Relaxed structures from a DFT study of a free-standing 0.69 nm thick (111) film of Al (Fm-3m); 3 atomic layers, with 7.3 N atoms/nm² adsorbed in an ordered layer on the top face

They can include metastable forms, forms that only their symmetry keeps from distorting, and reference structures, such as a clean host or a free molecule. Many lattices were held, and may come from another functional.

A film (6 Al and 1 N atoms), relaxed in PBEsol:
7
Lattice="4.2303 2.4424 0 -1.4101 2.4424 0 0 0 19.6" pbc="T T F"
Al 0.248 1.552 7.46
Al 1.66 3.996 7.506
Al 0.237 3.161 9.856
Al 3.091 3.18 9.931
Al 1.484 2.253 12.206
Al -1.127 2.374 12.66
N 2.901 3.072 12.916

A film (6 Al and 1 N atoms), relaxed in PBEsol:
7
Lattice="4.2303 2.4424 0 -1.4101 2.4424 0 0 0 19.6" pbc="T T F"
Al -0.007 1.542 7.446
Al 1.396 3.98 7.398
Al 2.83 3.18 9.766
Al 0.04 3.197 9.87
Al 2.764 4.77 12.174
Al 1.219 2.249 12.66
N 1.396 3.98 13.025

A film (6 Al and 1 N atoms), relaxed in r2SCAN:
7
Lattice="4.2303 2.4424 0 -1.4101 2.4424 0 0 0 19.6" pbc="T T F"
Al 1.397 3.98 7.422
Al -0.004 1.543 7.466
Al 2.825 3.177 9.753
Al 0.032 3.192 9.851
Al 2.769 4.773 12.176
Al 1.222 2.251 12.671
N 1.397 3.981 13

A film (6 Al and 1 N atoms), relaxed in PBEsol:
7
Lattice="4.2303 2.4424 0 -1.4101 2.4424 0 0 0 19.6" pbc="T T F"
Al 0.05 1.608 7.405
Al 1.459 4.05 7.36
Al 0.066 3.246 9.829
Al 2.854 3.227 9.758
Al 2.689 4.76 12.11
Al 1.486 2.437 12.567
N -0.126 3.135 12.826

A film (6 Al and 1 N atoms), relaxed in r2SCAN:
7
Lattice="4.2303 2.4424 0 -1.4101 2.4424 0 0 0 19.6" pbc="T T F"
Al 0.034 1.599 7.437
Al 1.445 4.042 7.414
Al 0.046 3.234 9.802
Al 2.828 3.212 9.783
Al 2.718 4.777 12.108
Al 1.503 2.447 12.515
N -0.094 3.153 12.794
